Relaxed structures from a DFT study of an N dangling bond (backed by three Al) near the interface of Al2O3 on Al0.25Ga0.75N(0001)

They can include metastable forms and reference structures, such as a clean host or a free molecule. Learned potentials proposed many of the starting structures, and made any amorphous part.

A reaction's end (Al71Ga56H5N75O79, charge +1), relaxed in r2SCAN:
286
Lattice="11.4785 0 0 -0.4415 11.47 0 -0.3357 -0.4538 23.5157" pbc="T T T"
N 3.493 0.887 0.009
N 8.721 2.402 0.146
N 2.534 3.997 0.116
N 10.954 4.799 0.101
N 7.854 5.505 0.058
N 0.801 10.094 0.055
N 0.356 1.685 0.193
N 4.718 6.29 0.196
N 6.924 8.601 0.178
N 6.541 0.162 0.306
N 1.739 7.083 0.27
N 10.045 7.85 0.321
N 3.951 9.33 0.25
N 9.116 10.925 0.325
Al 5.176 1.448 0.718
Ga 2.183 2.177 0.728
Ga 7.359 3.741 0.7
Ga 10.495 3.017 0.764
Ga 4.328 4.464 0.752
Ga 1.226 5.259 0.804
Ga 9.583 6.01 0.812
Ga 6.543 6.773 0.781
Al 3.489 7.574 0.844
Ga 2.565 10.622 0.76
Ga 10.96 11.339 0.809
Al 8.285 0.712 0.886
Ga 0.36 8.355 0.852
Ga 8.67 9.093 0.903
Al 5.665 9.834 0.865
N 5.174 1.397 2.655
N 2.154 2.168 2.695
N 10.515 2.971 2.702
N 7.397 3.728 2.676
N 4.324 4.483 2.704
N 6.526 6.8 2.729
N 3.4 7.557 2.727
N 5.661 9.894 2.745
N 2.553 10.669 2.716
N 10.949 11.373 2.747
N 8.24 0.686 2.755
N 1.242 5.304 2.751
N 9.615 6.015 2.759
N 0.396 8.307 2.789
N 8.725 9.092 2.814
Al 6.502 0.184 3.341
Al 3.445 0.932 3.334
Ga 5.639 3.192 3.323
Ga 2.552 3.975 3.338
Ga 4.754 6.281 3.347
Ga 3.869 9.363 3.349
Ga 0.367 1.697 3.358
Ga 8.735 2.475 3.357
Ga 10.953 4.75 3.384
Ga 7.835 5.507 3.359
Al 1.684 7.046 3.375
Ga 10.072 7.809 3.385
Ga 6.953 8.581 3.409
Ga 0.81 10.116 3.398
Ga 9.165 10.892 3.396
N 6.522 0.18 5.237
N 3.409 0.896 5.248
N 0.315 1.723 5.31
N 8.786 2.477 5.309
N 5.648 3.213 5.274
N 2.548 3.977 5.288
N 10.931 4.705 5.338
N 7.814 5.543 5.307
N 4.797 6.312 5.302
N 1.667 7.035 5.27
N 10.037 7.839 5.331
N 3.841 9.386 5.297
N 0.828 10.127 5.341
N 9.174 10.84 5.344
N 6.991 8.562 5.355
Ga 8.286 0.68 5.927
Ga 5.178 1.429 5.904
Ga 2.102 2.192 5.943
Al 10.507 2.958 5.948
Ga 7.418 3.733 5.918
Ga 4.322 4.506 5.89
Ga 1.227 5.255 5.949
Ga 9.609 6.026 5.92
Al 6.532 6.805 5.907
Ga 3.431 7.58 5.914
Ga 0.351 8.327 5.938
Al 8.737 9.086 5.931
Ga 5.634 9.868 5.916
Al 2.554 10.632 5.925
Ga -0.087 -0.082 5.962
N 4.274 4.495 7.829
N 6.537 6.806 7.793
N 8.757 9.099 7.825
N 2.571 10.608 7.825
N -0.054 -0.05 7.919
N 8.289 0.707 7.884
N 5.164 1.446 7.853
N 2.063 2.228 7.92
N 10.501 2.904 7.857
N 7.443 3.699 7.869
N 1.256 5.225 7.923
N 9.622 6.012 7.861
N 3.436 7.623 7.866
N 0.352 8.316 7.886
N 5.588 9.876 7.863
Ga 5.633 3.236 8.44
Ga 4.762 6.3 8.411
Ga 6.967 8.617 8.437
Ga 6.506 0.193 8.503
Ga 3.399 0.922 8.511
Al 0.335 1.69 8.54
Al 8.753 2.448 8.465
Al 2.576 3.97 8.478
Ga 10.912 4.72 8.503
Ga 7.844 5.523 8.465
Ga 1.683 7.052 8.506
Ga 10.062 7.793 8.505
Al 3.858 9.378 8.472
Ga 0.813 10.096 8.537
Ga 9.198 10.885 8.5
N 4.77 6.28 10.33
N 8.78 2.466 10.35
N 5.608 3.272 10.378
N 2.655 3.981 10.391
N 7.817 5.535 10.414
N 6.943 8.694 10.372
N 3.857 9.415 10.371
N 9.218 10.886 10.448
N 6.464 0.204 10.467
N 3.371 0.892 10.483
N 0.307 1.685 10.492
N 10.88 4.697 10.476
N 1.695 7.028 10.482
N 10.065 7.76 10.453
N 0.854 10.048 10.506
Ga 7.41 3.715 10.918
Ga 1.237 5.2 10.892
Ga 5.127 1.515 11.03
Al 10.462 2.932 11.042
Al 4.386 4.564 10.982
Ga 6.507 6.861 10.951
Ga 3.497 7.596 10.974
Ga 8.751 9.108 10.995
Al 5.601 9.903 10.983
Ga 8.283 0.684 11.066
Ga 2.087 2.23 11.062
Ga 0.343 8.259 11.139
Al 2.557 10.603 11.118
Ga -0.056 -0.178 11.182
Ga 9.544 6.008 11.166
H 8.316 0.696 12.602
O 4.74 4.767 12.743
O 1.158 4.991 12.727
O 6.602 7.324 12.722
O 5.353 9.883 12.726
O 7.344 3.372 12.757
O 3.866 7.466 12.781
O 9.07 8.962 12.821
O 4.738 2.033 12.853
O 10.414 2.979 12.872
O 2.604 10.802 12.92
O 1.868 2.419 12.992
O 9.011 6.103 13.005
O 0.234 7.887 13.05
O -0.237 10.745 12.994
Al 8.161 7.641 13.544
Al 5.692 3.402 13.616
Al 8.775 2.853 13.742
Al 0.521 3.555 13.668
Al 5.323 8.264 13.687
Al 3.973 6.018 13.807
Al 0.829 6.38 13.78
Al 4.187 10.706 13.815
Al 10.583 9.209 13.93
Al 3.321 2.175 13.984
Al 1.14 11.182 14.198
O 8.684 1.292 14.635
O -0.366 5.375 14.618
O 2.39 6.173 14.667
O 6.962 8.542 14.75
O 5.528 0.392 14.809
O 4.126 3.564 14.838
Al 9.329 5.702 14.79
O 5.096 6.754 14.92
O 4.245 9.287 14.86
O 3.068 0.729 15.027
O 9.583 7.597 14.993
O 0.411 0.807 15.084
O 6.662 2.917 15.092
O 9.029 3.947 15.062
O 0.759 9.671 15.127
O 9.482 10.187 15.113
Al 10.144 0.439 15.28
Al 7.028 1.095 15.414
O 0.838 3.353 15.412
O 7.521 5.842 15.528
Al 8.012 9.519 15.823
Al 6.502 7.223 16.005
Al 7.492 4.137 16.176
Al 4.496 0.754 16.344
Al -0.129 4.738 16.335
Al 2.336 6.349 16.433
O 7.281 10.997 16.382
Al 4.021 9.017 16.547
Al 0.53 1.925 16.563
Al 4.342 3.878 16.575
O 2.499 8.1 16.745
O 10.277 1.242 16.833
O 9.739 5.692 16.836
Al 0.988 9.133 16.774
O 0.738 6.109 16.937
Al 9.641 7.475 16.9
O 6.148 1.321 17.03
O 7.98 8.169 16.988
O 3.827 2.281 17.142
O 5.921 4.427 17.232
O 5.302 7.938 17.222
O 3.271 5.127 17.304
O 10.808 8.775 17.3
O 3.948 10.654 17.29
O -0.239 3.397 17.555
O 8.463 3.708 17.679
Al 7.164 0.246 17.887
O 1.498 1.345 18.021
Al 9.581 2.394 17.96
O 1.571 9.822 18.367
Al 9.074 5.26 18.559
O 8.4 1.137 18.713
Al 3.242 2.221 18.799
O 9.717 7.13 18.878
Al 5.061 7.575 18.942
Al 5.891 4.554 19.04
Al 10.265 9.2 18.973
Al 1.508 -0.082 19.111
O 5.892 10.723 19.095
O 2.111 3.596 19.212
Al 2.909 5.234 19.235
O 8.663 10.043 19.176
Al 4.066 10.563 19.196
O -0.644 10.921 19.184
Al 0.267 3.352 19.33
O 4.648 5.907 19.322
O 3.74 8.728 19.264
O 1.689 6.569 19.381
Al 9.826 0.382 19.54
O 3.396 0.527 19.47
O 10.515 2.065 19.494
O 10.636 4.841 19.507
Al 1.942 8.374 19.525
O 4.865 3.138 19.565
O 7.524 5.121 19.59
Al -0.18 6.58 19.683
Al 7.099 9.598 19.707
O 6.492 8.007 19.8
O 0.119 8.435 19.949
H 6.842 1.754 20.187
O 1.571 -0.335 21.02
O 6.762 1.971 21.132
O 0.535 3.511 21.211
O 3.055 5.018 21.173
O 3.987 10.54 21.189
O 9.287 0.523 21.286
O 2.047 8.602 21.343
O 3.39 2.205 21.425
Al 5.149 2.906 21.448
O 5.799 4.666 21.442
O 8.927 3.767 21.467
Al 7.59 5.077 21.524
O 10.822 6.297 21.454
O 7.225 9.689 21.479
Al 3.171 0.37 21.552
O 8.018 6.858 21.599
O 4.82 7.563 21.591
O 10.01 9.201 21.602
Al 0.469 9.52 21.626
Al 10.6 4.482 21.699
Al 8.468 2.052 21.815
Al 2.219 3.554 21.755
Al 4.465 5.822 21.846
Al 6.619 8.004 21.754
Al 3.669 8.929 21.904
Al 9.632 7.466 22.012
Al 8.741 10.386 22.029
H 0.027 1.206 22.687
H 6.232 -0.348 22.798
H 1.366 6.655 22.765
N 5.272 2.71 23.488

A reaction's end (Al71Ga56H5N75O79, charge +1), relaxed in r2SCAN:
286
Lattice="11.4785 0 0 -0.4415 11.47 0 -0.3357 -0.4538 23.5157" pbc="T T T"
N 3.477 0.892 0.027
N 5.564 3.178 0.034
N 0.789 10.09 0.048
N 2.518 4.001 0.121
N 10.934 4.794 0.107
N 7.836 5.5 0.062
N 0.342 1.684 0.196
N 8.707 2.396 0.155
N 4.706 6.288 0.207
N 6.915 8.602 0.176
N 1.729 7.08 0.279
N 10.033 7.846 0.323
N 3.943 9.314 0.3
N 9.094 10.921 0.321
N 6.536 0.169 0.365
Ga 2.158 2.19 0.743
Ga 7.339 3.725 0.696
Al 5.166 1.469 0.751
Ga 10.46 3.009 0.753
Ga 4.31 4.463 0.776
Ga 1.203 5.253 0.809
Ga 9.563 6.001 0.815
Ga 6.536 6.767 0.786
Ga 2.546 10.622 0.776
Ga 10.939 11.34 0.803
Al 8.291 0.727 0.918
Al 3.476 7.552 0.876
Ga 0.345 8.35 0.855
Ga 8.663 9.092 0.906
Al 5.669 9.831 0.893
N 5.162 1.394 2.681
N 2.143 2.17 2.705
N 10.506 2.971 2.704
N 7.388 3.728 2.688
N 4.306 4.489 2.729
N 6.515 6.802 2.736
N 3.388 7.553 2.749
N 2.543 10.67 2.725
N 10.94 11.371 2.744
N 8.24 0.686 2.782
N 1.229 5.304 2.757
N 9.604 6.014 2.763
N 0.387 8.307 2.791
N 8.718 9.092 2.817
N 5.655 9.893 2.765
Al 3.433 0.934 3.347
Ga 5.631 3.197 3.331
Al 6.498 0.187 3.356
Ga 0.353 1.698 3.359
Ga 8.729 2.482 3.367
Ga 2.538 3.979 3.351
Ga 10.941 4.746 3.385
Ga 7.825 5.504 3.363
Ga 4.748 6.28 3.364
Al 1.671 7.043 3.385
Ga 10.062 7.806 3.387
Ga 6.949 8.578 3.42
Ga 3.86 9.362 3.359
Ga 0.797 10.116 3.402
Ga 9.161 10.889 3.406
N 6.517 0.181 5.25
N 3.4 0.898 5.257
N 0.307 1.722 5.313
N 8.78 2.479 5.319
N 5.642 3.216 5.282
N 2.539 3.978 5.299
N 10.924 4.706 5.341
N 7.808 5.545 5.312
N 4.793 6.314 5.314
N 1.659 7.036 5.278
N 10.032 7.839 5.334
N 3.834 9.388 5.304
N 0.821 10.127 5.344
N 6.987 8.562 5.363
N 9.17 10.838 5.351
Ga 8.284 0.682 5.93
Ga 5.171 1.432 5.907
Ga 2.093 2.193 5.948
Ga 7.413 3.735 5.923
Ga 4.316 4.506 5.895
Ga 9.604 6.026 5.923
Al 6.529 6.805 5.914
Ga 3.424 7.58 5.919
Ga 0.344 8.328 5.942
Al 8.735 9.086 5.936
Ga 5.63 9.869 5.92
Al 2.546 10.633 5.929
Ga 11.387 -0.081 5.967
Al 10.502 2.959 5.953
Ga 1.218 5.255 5.955
N 4.271 4.497 7.833
N 6.537 6.806 7.798
N 8.759 9.1 7.829
N 2.567 10.609 7.827
N -0.056 -0.049 7.922
N 8.289 0.708 7.886
N 5.161 1.45 7.854
N 2.058 2.231 7.925
N 10.5 2.906 7.861
N 7.442 3.7 7.873
N 1.253 5.227 7.928
N 9.621 6.014 7.864
N 3.433 7.623 7.869
N 0.35 8.318 7.889
N 5.587 9.876 7.866
Ga 5.631 3.24 8.44
Ga 4.761 6.3 8.411
Ga 6.968 8.616 8.434
Ga 6.505 0.197 8.496
Ga 3.397 0.925 8.508
Al 0.331 1.691 8.543
Al 8.752 2.45 8.467
Al 2.574 3.973 8.48
Ga 10.909 4.721 8.507
Ga 7.845 5.523 8.467
Ga 1.68 7.054 8.508
Ga 10.061 7.794 8.509
Al 3.856 9.379 8.468
Ga 0.809 10.098 8.538
Ga 9.196 10.887 8.503
N 4.775 6.281 10.329
N 8.782 2.467 10.352
N 5.611 3.277 10.377
N 2.657 3.987 10.392
N 7.823 5.535 10.416
N 6.95 8.693 10.366
N 3.858 9.416 10.364
N 6.465 0.21 10.457
N 3.371 0.897 10.478
N 0.305 1.686 10.493
N 10.882 4.697 10.479
N 1.696 7.032 10.484
N 10.068 7.761 10.457
N 0.854 10.05 10.505
N 9.218 10.888 10.451
Ga 7.413 3.717 10.918
Ga 1.238 5.203 10.893
Ga 6.513 6.861 10.945
Ga 5.128 1.521 11.019
Al 10.462 2.933 11.046
Al 4.389 4.567 10.985
Ga 3.5 7.597 10.964
Ga 8.754 9.11 10.996
Al 5.609 9.906 10.955
Ga 8.281 0.686 11.067
Ga 2.086 2.235 11.053
Ga 0.345 8.262 11.142
Al 2.558 10.606 11.104
Ga -0.056 -0.176 11.182
Ga 9.549 6.009 11.169
H 8.299 0.694 12.602
O 4.745 4.769 12.749
O 1.154 5 12.728
O 6.623 7.319 12.718
O 5.387 9.883 12.695
O 4.741 2.046 12.839
O 7.353 3.381 12.758
O 3.883 7.461 12.767
O 9.08 8.969 12.823
O 10.414 2.982 12.876
O 2.616 10.804 12.903
O 1.867 2.438 12.977
O 9.027 6.109 13.01
O -0.229 10.745 12.994
O 0.242 7.895 13.055
Al 8.178 7.646 13.547
Al 5.706 3.401 13.618
Al 0.52 3.562 13.669
Al 5.347 8.264 13.653
Al 8.776 2.855 13.752
Al 3.983 6.026 13.806
Al 0.833 6.385 13.783
Al 4.215 10.712 13.763
Al 10.588 9.213 13.933
Al 3.322 2.203 13.958
Al 1.159 11.185 14.186
O 8.702 1.284 14.632
O -0.357 5.382 14.629
O 2.399 6.176 14.667
O 6.976 8.551 14.748
O 5.549 0.394 14.764
O 4.149 3.557 14.844
Al 9.337 5.705 14.794
O 4.247 9.276 14.779
O 5.103 6.771 14.919
O 3.078 0.757 14.991
O 9.6 7.601 14.998
O 0.443 0.814 15.068
O 6.691 2.908 15.086
O 9.046 3.951 15.068
O 0.782 9.681 15.132
O 9.491 10.192 15.123
Al 10.176 0.446 15.266
Al 7.045 1.077 15.41
O 0.855 3.36 15.409
O 7.529 5.841 15.526
Al 8.012 9.54 15.834
Al 6.521 7.228 15.998
Al 7.504 4.13 16.183
Al 4.487 0.787 16.266
Al -0.125 4.735 16.343
Al 2.333 6.331 16.435
Al 4.023 8.961 16.436
O 7.263 11.005 16.401
Al 0.562 1.927 16.561
Al 4.349 3.867 16.587
O 2.505 8.088 16.736
O 10.321 1.252 16.808
Al 1 9.139 16.777
O 9.74 5.703 16.854
Al 9.657 7.487 16.903
O 6.117 1.315 17.006
O 0.739 6.107 16.95
O 7.99 8.175 16.988
O 3.81 2.271 17.136
O 3.905 10.632 17.118
O 5.931 4.417 17.233
O 5.304 7.956 17.205
O 3.274 5.119 17.303
O 10.831 8.782 17.32
O -0.213 3.396 17.558
O 8.485 3.694 17.674
Al 7.146 0.297 17.912
O 1.527 1.318 18.028
Al 9.607 2.375 17.954
O 1.614 9.833 18.375
Al 9.072 5.242 18.559
O 8.459 1.107 18.658
Al 3.277 2.223 18.822
O 9.741 7.167 18.898
Al 5.061 7.583 18.925
Al 4.002 10.548 18.895
Al 5.889 4.546 19.049
Al 10.245 9.164 19.005
O 5.825 10.698 19.046
Al 1.489 -0.088 19.119
O 2.106 3.588 19.216
Al 2.923 5.22 19.242
O 8.65 10.024 19.198
O -0.648 10.89 19.215
Al 0.271 3.356 19.338
O 4.647 5.923 19.31
O 3.758 8.773 19.271
O 1.706 6.582 19.391
O 3.464 0.474 19.482
O 10.551 2.046 19.485
O 4.801 3.178 19.539
O 10.633 4.846 19.5
Al 1.957 8.383 19.538
Al 9.827 0.379 19.56
O 7.524 5.132 19.576
Al -0.171 6.574 19.7
Al 7.069 9.604 19.681
O 6.485 8.005 19.796
O 0.146 8.447 19.987
O 1.588 -0.322 21.024
O 0.528 3.522 21.217
O 3.04 5.036 21.177
O 9.266 0.519 21.286
O 6.655 1.87 21.253
O 2.091 8.683 21.34
O 3.372 2.209 21.408
Al 5.219 2.839 21.423
O 5.795 4.653 21.422
O 4.067 10.556 21.381
H 4.967 10.917 21.36
O 8.897 3.743 21.464
Al 7.583 5.052 21.519
O 10.813 6.283 21.461
O 7.148 9.72 21.469
Al 3.115 0.436 21.604
O 8.009 6.85 21.599
O 4.822 7.538 21.597
O 9.974 9.194 21.596
Al 0.452 9.528 21.624
Al 10.566 4.453 21.708
Al 6.621 7.994 21.748
Al 8.295 2.012 21.775
Al 2.213 3.569 21.758
Al 4.469 5.785 21.86
Al 9.622 7.453 22.015
Al 3.679 8.843 21.99
Al 8.7 10.391 22.018
H -0.002 1.217 22.69
H 1.356 6.634 22.774
H 6.349 -0.269 22.873

A reaction's end (Al71Ga56H5N75O79, charge +1), relaxed in r2SCAN:
286
Lattice="11.4785 0 0 -0.4415 11.47 0 -0.3357 -0.4538 23.5157" pbc="T T T"
N 3.51 0.881 0.007
N 5.586 3.186 0.031
N 2.539 3.998 0.124
N 10.956 4.795 0.118
N 7.854 5.509 0.055
N 6.935 8.613 0.125
N 0.813 10.091 0.061
N 0.362 1.683 0.194
N 8.727 2.409 0.155
N 4.724 6.306 0.183
N 3.97 9.327 0.244
N 6.537 0.18 0.334
N 1.743 7.081 0.276
N 10.05 7.843 0.329
N 9.111 10.922 0.294
Al 5.179 1.469 0.739
Ga 2.189 2.174 0.721
Ga 7.355 3.732 0.692
Ga 10.482 3.007 0.756
Ga 4.33 4.476 0.764
Ga 1.228 5.254 0.809
Ga 9.58 6.003 0.816
Ga 6.553 6.789 0.758
Al 3.494 7.576 0.842
Ga 2.58 10.624 0.759
Ga 10.953 11.338 0.794
Al 8.291 0.724 0.878
Ga 0.363 8.351 0.856
Ga 8.673 9.097 0.886
Al 5.683 9.844 0.853
N 5.169 1.402 2.678
N 2.153 2.17 2.697
N 10.514 2.973 2.707
N 7.396 3.735 2.686
N 4.316 4.499 2.721
N 6.524 6.81 2.719
N 3.397 7.563 2.728
N 5.664 9.895 2.74
N 2.555 10.671 2.718
N 10.945 11.373 2.74
N 8.243 0.687 2.757
N 1.238 5.307 2.76
N 9.61 6.017 2.766
N 0.394 8.309 2.794
N 8.722 9.096 2.804
Al 6.503 0.188 3.337
Al 3.442 0.935 3.337
Ga 5.636 3.202 3.324
Ga 2.548 3.979 3.341
Ga 4.755 6.291 3.348
Ga 3.872 9.367 3.346
Ga 0.363 1.699 3.351
Ga 8.732 2.481 3.354
Ga 10.948 4.75 3.383
Ga 7.828 5.512 3.356
Al 1.682 7.048 3.376
Ga 10.066 7.812 3.38
Ga 6.953 8.585 3.405
Ga 0.807 10.119 3.393
Ga 9.162 10.894 3.392
N 6.516 0.181 5.239
N 3.4 0.9 5.255
N 0.306 1.726 5.313
N 8.776 2.481 5.316
N 5.64 3.22 5.283
N 2.538 3.98 5.296
N 10.919 4.71 5.344
N 7.803 5.551 5.312
N 4.791 6.319 5.309
N 1.659 7.039 5.276
N 10.027 7.844 5.334
N 3.835 9.39 5.299
N 0.819 10.13 5.342
N 9.166 10.842 5.346
N 6.984 8.565 5.357
Ga 8.279 0.685 5.924
Ga 5.171 1.433 5.899
Ga 2.092 2.195 5.941
Al 10.497 2.962 5.948
Ga 7.41 3.74 5.92
Ga 4.313 4.511 5.89
Ga 1.215 5.258 5.948
Ga 9.597 6.031 5.922
Al 6.524 6.811 5.913
Ga 3.422 7.584 5.915
Ga 0.339 8.33 5.935
Al 8.727 9.09 5.934
Ga 5.628 9.871 5.914
Al 2.546 10.635 5.921
Ga 11.382 -0.078 5.959
N 4.259 4.5 7.837
N 6.524 6.812 7.805
N 8.741 9.103 7.835
N 2.559 10.61 7.825
N -0.069 -0.046 7.923
N 8.276 0.711 7.888
N 5.154 1.448 7.854
N 2.05 2.232 7.926
N 10.486 2.911 7.865
N 7.431 3.708 7.879
N 1.236 5.228 7.93
N 9.604 6.02 7.87
N 3.419 7.625 7.873
N 0.333 8.319 7.89
N 5.576 9.877 7.867
Ga 5.62 3.239 8.437
Ga 4.748 6.303 8.413
Ga 6.951 8.621 8.448
Ga 6.494 0.193 8.502
Ga 3.39 0.924 8.503
Al 0.32 1.696 8.536
Al 8.737 2.452 8.467
Al 2.558 3.976 8.476
Ga 10.891 4.727 8.508
Ga 7.829 5.531 8.478
Ga 1.662 7.053 8.503
Ga 10.042 7.799 8.513
Al 3.846 9.381 8.469
Ga 0.799 10.099 8.529
Ga 9.183 10.89 8.501
N 4.75 6.284 10.337
N 8.759 2.469 10.359
N 5.591 3.272 10.38
N 2.63 3.988 10.396
N 7.793 5.546 10.44
N 6.922 8.698 10.392
N 3.84 9.414 10.37
N 6.449 0.202 10.47
N 3.362 0.891 10.48
N 0.292 1.695 10.494
N 10.847 4.707 10.49
N 1.663 7.027 10.489
N 10.037 7.769 10.472
N 0.838 10.052 10.501
N 9.2 10.89 10.455
Ga 7.39 3.719 10.922
Ga 1.205 5.199 10.901
Ga 5.119 1.513 11.026
Ga 2.08 2.227 11.043
Al 10.439 2.937 11.046
Al 4.365 4.563 10.972
Ga 6.479 6.871 10.971
Ga 3.465 7.598 10.955
Ga 8.728 9.118 11.012
Al 5.576 9.909 10.997
Ga 8.263 0.686 11.075
Ga 0.319 8.267 11.136
Al 2.542 10.602 11.11
Ga -0.069 -0.168 11.163
Ga 9.515 6.022 11.199
H 8.278 0.688 12.611
O 4.695 4.749 12.74
O 1.094 4.979 12.745
O 5.304 9.89 12.743
O 7.331 3.396 12.768
O 6.541 7.351 12.757
O 3.796 7.458 12.773
O 4.756 2.007 12.863
O 10.402 2.975 12.884
O 9.022 8.981 12.856
O 2.584 10.789 12.91
O 1.892 2.402 12.984
O -0.244 10.761 12.978
O 8.968 6.149 13.061
O 0.178 7.901 13.059
Al 5.686 3.393 13.628
Al 0.539 3.488 13.642
Al 8.104 7.664 13.576
Al 5.225 8.274 13.672
Al 8.758 2.885 13.763
Al 3.872 5.985 13.768
Al 0.766 6.384 13.787
Al 10.58 9.265 13.903
Al 4.152 10.742 13.856
Al 3.342 2.154 13.982
Al 1.155 11.175 14.177
O 8.7 1.313 14.639
O -0.433 5.488 14.685
O 2.323 6.165 14.666
O 5.571 0.377 14.841
O 4.123 3.55 14.84
Al 9.274 5.749 14.865
O 4.968 6.72 14.901
O 6.916 8.487 14.857
O 4.219 9.289 14.882
O 3.131 0.675 14.994
O 0.466 0.847 15.037
O 6.662 2.907 15.105
O 8.991 3.989 15.076
O 9.425 7.662 15.12
O 0.755 9.679 15.121
O 9.504 10.235 15.084
Al 10.191 0.485 15.243
Al 7.062 1.084 15.446
O 0.818 3.396 15.387
O 7.463 5.852 15.632
Al 8.054 9.527 15.78
Al 6.306 7.115 15.942
Al 7.475 4.108 16.226
Al -0.144 4.763 16.343
Al 4.537 0.75 16.371
Al 2.307 6.342 16.438
O 7.311 10.987 16.407
Al 0.571 1.95 16.559
Al 4.334 3.866 16.587
Al 4.024 9.02 16.58
O 2.511 8.091 16.737
O 10.34 1.277 16.783
Al 1.005 9.137 16.77
O 9.696 5.711 16.87
O 0.711 6.134 16.974
Al 9.672 7.493 17.001
O 6.178 1.321 17.066
O 3.836 2.262 17.133
O 8.043 8.429 17.225
O 5.911 4.408 17.252
O 3.256 5.121 17.285
O 5.342 7.926 17.262
O 10.835 8.799 17.328
O 3.985 10.651 17.305
O -0.203 3.413 17.554
O 8.487 3.668 17.688
Al 7.199 0.271 17.942
O 1.54 1.322 17.986
Al 9.632 2.367 17.959
O 1.58 9.808 18.362
Al 9.077 5.212 18.581
O 8.521 1.074 18.655
Al 7.346 9.124 18.733
Al 3.304 2.225 18.827
O 9.732 7.14 18.894
Al 5.041 7.541 19.021
Al 10.353 9.245 19.021
O 6.052 10.474 18.964
Al 1.564 -0.078 19.101
Al 5.895 4.519 19.078
O 2.118 3.579 19.204
O 3.753 8.726 19.239
Al 4.175 10.541 19.206
O -0.602 10.953 19.199
Al 0.289 3.366 19.342
Al 2.912 5.21 19.251
O 4.639 5.879 19.312
O 8.73 9.959 19.347
O 1.704 6.569 19.384
O 3.463 0.504 19.457
O 10.57 2.065 19.49
O 4.812 3.156 19.54
O 10.649 4.844 19.496
Al 1.962 8.374 19.533
Al 9.865 0.394 19.596
O 7.531 5.126 19.575
Al -0.165 6.568 19.7
O 6.563 7.969 19.744
O 0.151 8.433 19.987
H 6.685 10.295 20.795
O 1.628 -0.352 21.011
O 6.712 1.946 21.217
O 0.554 3.528 21.218
O 3.048 5.025 21.175
O 4.068 10.525 21.169
O 9.297 0.542 21.301
O 2.089 8.605 21.346
O 3.408 2.193 21.419
Al 5.236 2.833 21.434
O 5.806 4.666 21.405
Al 3.223 0.367 21.543
O 8.931 3.77 21.467
Al 7.598 5.062 21.526
O 10.829 6.281 21.461
O 4.844 7.557 21.506
O 7.083 9.81 21.545
O 8.03 6.873 21.581
O 10.01 9.191 21.625
Al 0.505 9.52 21.645
Al 10.597 4.459 21.725
Al 6.638 8.025 21.659
Al 8.33 2.044 21.781
Al 2.244 3.545 21.763
Al 4.477 5.803 21.838
Al 3.706 8.926 21.906
Al 9.646 7.455 22.021
Al 8.739 10.397 21.981
H 0.017 1.215 22.688
H 6.222 -0.28 22.826
H 1.369 6.644 22.771
